Relaxed surfaces of Ir9O (P21/m)

Miller indices refer to the conventional cell with roughly a = 4.7 Å, b = 2.7 Å, c = 21.9 Å, beta = 94.1°. A slab's termination, or an adsorbate's site, needn't be the most stable one. Unless it was free, the lattice is the bulk crystal's, which may come from another functional.

A (001) slab (18 Ir and 2 O atoms), relaxed in r2SCAN:
20
Lattice="2.7179 0 0 0 4.6966 0 0 0 34.6558" pbc="T T F"
O 2.038 1.953 7.165
Ir 0.679 2.845 8.384
Ir 2.038 0.416 8.457
Ir 2.038 3.522 10.64
Ir 0.679 1.169 10.713
Ir 2.038 1.947 12.883
Ir 0.679 4.301 12.883
Ir 2.038 0.392 15.11
Ir 0.679 2.746 15.107
Ir 0.679 1.171 17.325
Ir 2.038 3.526 17.33
Ir 2.038 1.951 19.549
Ir 0.679 4.304 19.546
Ir 2.038 0.395 21.773
Ir 0.679 2.75 21.773
Ir 2.038 3.527 23.943
Ir 0.679 1.175 24.015
Ir 0.679 4.281 26.198
Ir 2.038 1.851 26.272
O 0.679 2.743 27.49

A (001) slab with H added as an adsorbate (1 H, 72 Ir and 8 O atoms), relaxed in r2SCAN with the first 44 atoms held:
81
Lattice="5.4358 4.6966 0 -5.4358 4.6966 0 0 0 34.6558" pbc="T T F"
O -0.679 1.953 5.915
O 2.038 1.953 5.915
O -0.679 6.65 5.915
O 2.038 6.65 5.915
Ir -2.038 2.845 7.134
Ir 0.679 2.845 7.134
Ir -2.038 7.542 7.134
Ir 0.679 7.542 7.134
Ir -3.397 5.112 7.207
Ir -0.679 5.112 7.207
Ir 2.038 5.112 7.207
Ir 4.756 5.112 7.207
Ir -3.397 3.522 9.39
Ir -0.679 3.522 9.39
Ir 2.038 3.522 9.39
Ir -0.679 8.218 9.39
Ir 0.679 1.169 9.463
Ir -2.038 5.866 9.463
Ir 0.679 5.866 9.463
Ir 3.397 5.866 9.463
Ir -0.679 1.947 11.633
Ir 2.038 1.947 11.633
Ir -4.756 4.301 11.633
Ir -2.038 4.301 11.633
Ir 0.679 4.301 11.633
Ir 3.397 4.301 11.633
Ir -0.679 6.643 11.633
Ir 2.038 6.643 11.633
Ir -2.038 2.746 13.857
Ir 0.679 2.746 13.857
Ir -3.397 5.089 13.86
Ir -0.679 5.089 13.86
Ir 2.038 5.089 13.86
Ir 4.756 5.089 13.86
Ir -2.038 7.443 13.857
Ir 0.679 7.443 13.857
Ir 0.679 1.171 16.075
Ir -3.397 3.526 16.08
Ir -0.679 3.526 16.08
Ir 2.038 3.526 16.08
Ir -2.038 5.867 16.075
Ir 0.679 5.867 16.075
Ir 3.397 5.867 16.075
Ir -0.679 8.223 16.08
Ir -0.677 1.953 18.297
Ir 2.042 1.952 18.301
Ir -4.754 4.307 18.292
Ir -2.031 4.306 18.293
Ir 0.68 4.304 18.295
Ir 3.397 4.306 18.298
Ir 2.039 6.645 18.303
Ir -0.676 6.65 18.294
Ir -2.04 2.757 20.506
Ir 0.681 2.752 20.518
Ir -3.392 5.087 20.517
Ir -0.682 5.094 20.526
Ir 2.049 5.1 20.54
Ir 4.763 5.089 20.517
Ir -2.037 7.44 20.521
Ir 0.679 7.444 20.523
Ir -3.401 3.527 22.692
Ir -0.685 3.527 22.696
Ir 2.036 3.523 22.693
Ir 3.385 5.858 22.739
Ir -0.677 8.211 22.684
Ir 0.69 1.175 22.76
Ir -2.059 5.88 22.821
Ir 0.669 5.853 22.788
Ir -0.709 1.865 24.868
Ir -2.019 4.284 24.947
Ir 0.698 4.27 24.925
Ir 3.399 4.281 24.914
Ir -4.762 4.321 24.958
Ir -0.61 6.555 25.029
Ir 2.081 6.588 25.037
Ir 1.956 1.89 25.069
O -2.019 7.42 26.196
O -1.953 2.729 26.253
O 0.714 7.486 26.252
O 0.931 3.055 26.626
H 1.678 3.351 27.173

A (001) slab with H added as an adsorbate (1 H, 72 Ir and 8 O atoms), relaxed in r2SCAN with the first 44 atoms held:
81
Lattice="5.4358 4.6966 0 -5.4358 4.6966 0 0 0 34.6558" pbc="T T F"
O -0.679 1.953 5.915
O 2.038 1.953 5.915
O -0.679 6.65 5.915
O 2.038 6.65 5.915
Ir -2.038 2.845 7.134
Ir 0.679 2.845 7.134
Ir -2.038 7.542 7.134
Ir 0.679 7.542 7.134
Ir -3.397 5.112 7.207
Ir -0.679 5.112 7.207
Ir 2.038 5.112 7.207
Ir 4.756 5.112 7.207
Ir -3.397 3.522 9.39
Ir -0.679 3.522 9.39
Ir 2.038 3.522 9.39
Ir -0.679 8.218 9.39
Ir 0.679 1.169 9.463
Ir -2.038 5.866 9.463
Ir 0.679 5.866 9.463
Ir 3.397 5.866 9.463
Ir -0.679 1.947 11.633
Ir 2.038 1.947 11.633
Ir -4.756 4.301 11.633
Ir -2.038 4.301 11.633
Ir 0.679 4.301 11.633
Ir 3.397 4.301 11.633
Ir -0.679 6.643 11.633
Ir 2.038 6.643 11.633
Ir -2.038 2.746 13.857
Ir 0.679 2.746 13.857
Ir -3.397 5.089 13.86
Ir -0.679 5.089 13.86
Ir 2.038 5.089 13.86
Ir 4.756 5.089 13.86
Ir -2.038 7.443 13.857
Ir 0.679 7.443 13.857
Ir 0.679 1.171 16.075
Ir -3.397 3.526 16.08
Ir -0.679 3.526 16.08
Ir 2.038 3.526 16.08
Ir -2.038 5.867 16.075
Ir 0.679 5.867 16.075
Ir 3.397 5.867 16.075
Ir -0.679 8.223 16.08
Ir -0.68 1.952 18.299
Ir 2.039 1.952 18.299
Ir -4.756 4.308 18.292
Ir -2.037 4.305 18.298
Ir 0.679 4.302 18.286
Ir 3.396 4.305 18.298
Ir -0.677 6.647 18.302
Ir 2.036 6.647 18.302
Ir -2.04 2.75 20.515
Ir 0.679 2.751 20.519
Ir -3.396 5.087 20.517
Ir -0.681 5.095 20.527
Ir 2.04 5.095 20.527
Ir 4.754 5.087 20.517
Ir -2.037 7.446 20.515
Ir 0.679 7.438 20.53
Ir -3.398 3.524 22.686
Ir -0.684 3.526 22.687
Ir 2.043 3.526 22.687
Ir -0.679 8.221 22.686
Ir 0.679 1.18 22.756
Ir -2.056 5.877 22.793
Ir 0.679 5.853 22.796
Ir 3.415 5.877 22.793
Ir -4.756 4.313 24.942
Ir -2.019 4.283 24.942
Ir 0.679 4.301 24.899
Ir 3.378 4.283 24.942
Ir -0.689 1.858 24.974
Ir 2.048 1.858 24.974
Ir -0.668 6.585 25.031
Ir 2.027 6.585 25.031
O -2.019 2.751 26.239
O -2.058 7.447 26.239
O 0.679 7.483 26.257
O 0.679 2.749 26.43
H 0.679 2.681 27.393

A (001) slab (72 Ir and 8 O atoms), relaxed in r2SCAN with the first 44 atoms held:
80
Lattice="5.4358 4.6966 0 -5.4358 4.6966 0 0 0 34.6558" pbc="T T F"
O -0.679 1.953 5.915
O 2.038 1.953 5.915
O -0.679 6.65 5.915
O 2.038 6.65 5.915
Ir -2.038 2.845 7.134
Ir 0.679 2.845 7.134
Ir -2.038 7.542 7.134
Ir 0.679 7.542 7.134
Ir -3.397 5.112 7.207
Ir -0.679 5.112 7.207
Ir 2.038 5.112 7.207
Ir 4.756 5.112 7.207
Ir -3.397 3.522 9.39
Ir -0.679 3.522 9.39
Ir 2.038 3.522 9.39
Ir -0.679 8.218 9.39
Ir 0.679 1.169 9.463
Ir -2.038 5.866 9.463
Ir 0.679 5.866 9.463
Ir 3.397 5.866 9.463
Ir -0.679 1.947 11.633
Ir 2.038 1.947 11.633
Ir -4.756 4.301 11.633
Ir -2.038 4.301 11.633
Ir 0.679 4.301 11.633
Ir 3.397 4.301 11.633
Ir -0.679 6.643 11.633
Ir 2.038 6.643 11.633
Ir -2.038 2.746 13.857
Ir 0.679 2.746 13.857
Ir -3.397 5.089 13.86
Ir -0.679 5.089 13.86
Ir 2.038 5.089 13.86
Ir 4.756 5.089 13.86
Ir -2.038 7.443 13.857
Ir 0.679 7.443 13.857
Ir 0.679 1.171 16.075
Ir -3.397 3.526 16.08
Ir -0.679 3.526 16.08
Ir 2.038 3.526 16.08
Ir -2.038 5.867 16.075
Ir 0.679 5.867 16.075
Ir 3.397 5.867 16.075
Ir -0.679 8.223 16.08
Ir -0.68 1.951 18.298
Ir 2.038 1.951 18.298
Ir -4.756 4.305 18.295
Ir -2.038 4.305 18.295
Ir 0.679 4.305 18.295
Ir 3.397 4.305 18.295
Ir -0.68 6.648 18.298
Ir 2.038 6.648 18.298
Ir -2.039 2.749 20.521
Ir 0.679 2.749 20.521
Ir -3.397 5.091 20.522
Ir -0.68 5.091 20.522
Ir 2.038 5.091 20.522
Ir 4.756 5.091 20.522
Ir -2.038 7.446 20.521
Ir 0.679 7.446 20.521
Ir -3.397 3.526 22.691
Ir -0.68 3.526 22.691
Ir 2.038 3.526 22.691
Ir -0.68 8.223 22.691
Ir 0.679 1.173 22.763
Ir -2.039 5.871 22.764
Ir 0.679 5.87 22.763
Ir 3.397 5.871 22.764
Ir -4.757 4.283 24.943
Ir -2.039 4.286 24.943
Ir 0.679 4.283 24.944
Ir 3.397 4.285 24.943
Ir -0.678 1.854 25.02
Ir 2.037 1.854 25.02
Ir -0.679 6.551 25.021
Ir 2.036 6.551 25.021
O -2.039 2.746 26.234
O 0.68 2.744 26.238
O -2.039 7.442 26.235
O 0.679 7.44 26.239

A (001) slab with CH3 added as an adsorbate (1 C, 3 H, 72 Ir and 8 O atoms), relaxed in r2SCAN with the first 44 atoms held:
84
Lattice="5.4358 4.6966 0 -5.4358 4.6966 0 0 0 34.6558" pbc="T T F"
O -0.679 1.953 5.915
O 2.038 1.953 5.915
O -0.679 6.65 5.915
O 2.038 6.65 5.915
Ir -2.038 2.845 7.134
Ir 0.679 2.845 7.134
Ir -2.038 7.542 7.134
Ir 0.679 7.542 7.134
Ir -3.397 5.112 7.207
Ir -0.679 5.112 7.207
Ir 2.038 5.112 7.207
Ir 4.756 5.112 7.207
Ir -3.397 3.522 9.39
Ir -0.679 3.522 9.39
Ir 2.038 3.522 9.39
Ir -0.679 8.218 9.39
Ir 0.679 1.169 9.463
Ir -2.038 5.866 9.463
Ir 0.679 5.866 9.463
Ir 3.397 5.866 9.463
Ir -0.679 1.947 11.633
Ir 2.038 1.947 11.633
Ir -4.756 4.301 11.633
Ir -2.038 4.301 11.633
Ir 0.679 4.301 11.633
Ir 3.397 4.301 11.633
Ir -0.679 6.643 11.633
Ir 2.038 6.643 11.633
Ir -2.038 2.746 13.857
Ir 0.679 2.746 13.857
Ir -3.397 5.089 13.86
Ir -0.679 5.089 13.86
Ir 2.038 5.089 13.86
Ir 4.756 5.089 13.86
Ir -2.038 7.443 13.857
Ir 0.679 7.443 13.857
Ir 0.679 1.171 16.075
Ir -3.397 3.526 16.08
Ir -0.679 3.526 16.08
Ir 2.038 3.526 16.08
Ir -2.038 5.867 16.075
Ir 0.679 5.867 16.075
Ir 3.397 5.867 16.075
Ir -0.679 8.223 16.08
Ir -0.68 1.952 18.299
Ir 2.039 1.952 18.299
Ir -4.756 4.302 18.29
Ir -2.032 4.305 18.298
Ir 0.68 4.305 18.303
Ir 3.39 4.304 18.298
Ir -0.675 6.647 18.294
Ir 2.036 6.648 18.299
Ir -2.039 2.744 20.507
Ir 0.681 2.75 20.525
Ir -3.4 5.083 20.511
Ir -0.689 5.091 20.537
Ir 2.047 5.09 20.539
Ir 4.757 5.083 20.511
Ir -2.037 7.44 20.504
Ir 0.678 7.438 20.535
Ir 0.677 1.184 22.739
Ir -3.397 3.526 22.69
Ir -0.674 3.53 22.718
Ir 2.018 3.535 22.733
Ir -2.03 5.862 22.742
Ir 3.388 5.862 22.745
Ir -0.685 8.222 22.688
Ir 0.676 5.876 22.798
Ir -0.635 1.916 24.938
Ir 1.993 1.911 24.936
Ir -2.017 4.291 24.928
Ir 3.38 4.29 24.926
Ir 0.7 4.31 24.995
Ir -4.759 4.38 24.957
Ir -0.737 6.6 25.007
Ir 2.091 6.609 25.004
O -1.947 2.745 26.246
O 0.672 7.504 26.178
O -2.135 7.432 26.254
O 0.537 4.171 26.934
H 2.42 4.697 27.656
C 1.354 4.829 27.869
H 1.132 5.901 27.909
H 1.133 4.383 28.843

A (001) slab with CH3 added as an adsorbate (1 C, 3 H, 72 Ir and 8 O atoms), relaxed in r2SCAN with the first 44 atoms held:
84
Lattice="5.4358 4.6966 0 -5.4358 4.6966 0 0 0 34.6558" pbc="T T F"
O -0.679 1.953 5.915
O 2.038 1.953 5.915
O -0.679 6.65 5.915
O 2.038 6.65 5.915
Ir -2.038 2.845 7.134
Ir 0.679 2.845 7.134
Ir -2.038 7.542 7.134
Ir 0.679 7.542 7.134
Ir -3.397 5.112 7.207
Ir -0.679 5.112 7.207
Ir 2.038 5.112 7.207
Ir 4.756 5.112 7.207
Ir -3.397 3.522 9.39
Ir -0.679 3.522 9.39
Ir 2.038 3.522 9.39
Ir -0.679 8.218 9.39
Ir 0.679 1.169 9.463
Ir -2.038 5.866 9.463
Ir 0.679 5.866 9.463
Ir 3.397 5.866 9.463
Ir -0.679 1.947 11.633
Ir 2.038 1.947 11.633
Ir -4.756 4.301 11.633
Ir -2.038 4.301 11.633
Ir 0.679 4.301 11.633
Ir 3.397 4.301 11.633
Ir -0.679 6.643 11.633
Ir 2.038 6.643 11.633
Ir -2.038 2.746 13.857
Ir 0.679 2.746 13.857
Ir -3.397 5.089 13.86
Ir -0.679 5.089 13.86
Ir 2.038 5.089 13.86
Ir 4.756 5.089 13.86
Ir -2.038 7.443 13.857
Ir 0.679 7.443 13.857
Ir 0.679 1.171 16.075
Ir -3.397 3.526 16.08
Ir -0.679 3.526 16.08
Ir 2.038 3.526 16.08
Ir -2.038 5.867 16.075
Ir 0.679 5.867 16.075
Ir 3.397 5.867 16.075
Ir -0.679 8.223 16.08
Ir -0.681 1.953 18.305
Ir 2.04 1.953 18.305
Ir -4.756 4.303 18.29
Ir -2.039 4.304 18.296
Ir 0.68 4.301 18.3
Ir 3.398 4.304 18.296
Ir -0.678 6.647 18.295
Ir 2.037 6.647 18.294
Ir -2.033 2.742 20.509
Ir 0.68 2.742 20.535
Ir -3.403 5.081 20.526
Ir -0.682 5.089 20.521
Ir 2.041 5.089 20.521
Ir 4.762 5.081 20.526
Ir -2.044 7.439 20.509
Ir 0.679 7.45 20.52
Ir -3.407 3.524 22.707
Ir -0.683 3.536 22.69
Ir 2.042 3.535 22.69
Ir -2.051 5.863 22.743
Ir 3.41 5.863 22.743
Ir -0.669 8.221 22.707
Ir 0.68 1.167 22.794
Ir 0.68 5.891 22.758
Ir -2.069 4.312 24.943
Ir 0.68 4.348 24.916
Ir 3.429 4.312 24.944
Ir -0.689 1.933 24.998
Ir 2.05 1.934 24.997
Ir -0.754 6.566 24.978
Ir 2.113 6.566 24.978
Ir -4.755 4.406 25.224
O 0.679 7.297 26.147
O 0.68 2.843 26.207
O -2.038 2.784 26.267
O -2.038 7.48 26.268
C -4.743 4.804 27.307
H 0.706 1.166 27.531
H -3.857 4.31 27.699
H -0.204 9.03 27.704

A (001) slab (72 Ir and 8 O atoms), relaxed in r2SCAN with the first 44 atoms held:
80
Lattice="5.4358 4.6966 0 -5.4358 4.6966 0 0 0 34.6558" pbc="T T F"
O -0.679 1.953 5.915
O 2.038 1.953 5.915
O -0.679 6.65 5.915
O 2.038 6.65 5.915
Ir -2.038 2.845 7.134
Ir 0.679 2.845 7.134
Ir -2.038 7.542 7.134
Ir 0.679 7.542 7.134
Ir -3.397 5.112 7.207
Ir -0.679 5.112 7.207
Ir 2.038 5.112 7.207
Ir 4.756 5.112 7.207
Ir -3.397 3.522 9.39
Ir -0.679 3.522 9.39
Ir 2.038 3.522 9.39
Ir -0.679 8.218 9.39
Ir 0.679 1.169 9.463
Ir -2.038 5.866 9.463
Ir 0.679 5.866 9.463
Ir 3.397 5.866 9.463
Ir -0.679 1.947 11.633
Ir 2.038 1.947 11.633
Ir -4.756 4.301 11.633
Ir -2.038 4.301 11.633
Ir 0.679 4.301 11.633
Ir 3.397 4.301 11.633
Ir -0.679 6.643 11.633
Ir 2.038 6.643 11.633
Ir -2.038 2.746 13.857
Ir 0.679 2.746 13.857
Ir -3.397 5.089 13.86
Ir -0.679 5.089 13.86
Ir 2.038 5.089 13.86
Ir 4.756 5.089 13.86
Ir -2.038 7.443 13.857
Ir 0.679 7.443 13.857
Ir 0.679 1.171 16.075
Ir -3.397 3.526 16.08
Ir -0.679 3.526 16.08
Ir 2.038 3.526 16.08
Ir -2.038 5.867 16.075
Ir 0.679 5.867 16.075
Ir 3.397 5.867 16.075
Ir -0.679 8.223 16.08
Ir -0.679 1.954 18.301
Ir 2.038 1.954 18.301
Ir -4.756 4.303 18.287
Ir -2.032 4.304 18.299
Ir 0.68 4.305 18.304
Ir 3.391 4.304 18.298
Ir -0.675 6.646 18.298
Ir 2.034 6.646 18.298
Ir -2.043 2.741 20.503
Ir 0.68 2.746 20.526
Ir -3.397 5.082 20.511
Ir -0.688 5.088 20.54
Ir 2.048 5.088 20.541
Ir 4.757 5.082 20.511
Ir -2.032 7.438 20.502
Ir 0.68 7.442 20.536
Ir 0.68 1.18 22.737
Ir -3.391 3.523 22.683
Ir -0.653 3.54 22.741
Ir 2.014 3.54 22.741
Ir -2.03 5.865 22.739
Ir 3.39 5.864 22.74
Ir -0.685 8.22 22.683
Ir 0.68 5.866 22.804
Ir -0.641 1.892 24.944
Ir 1.999 1.892 24.944
Ir -2.037 4.298 24.936
Ir 3.394 4.298 24.937
Ir 0.679 4.296 25.019
Ir -4.757 4.372 24.969
Ir -0.74 6.617 24.995
Ir 2.098 6.617 24.995
O -1.943 2.748 26.244
O -2.135 7.445 26.244
O 0.679 7.487 26.174
O 0.663 4.289 26.774
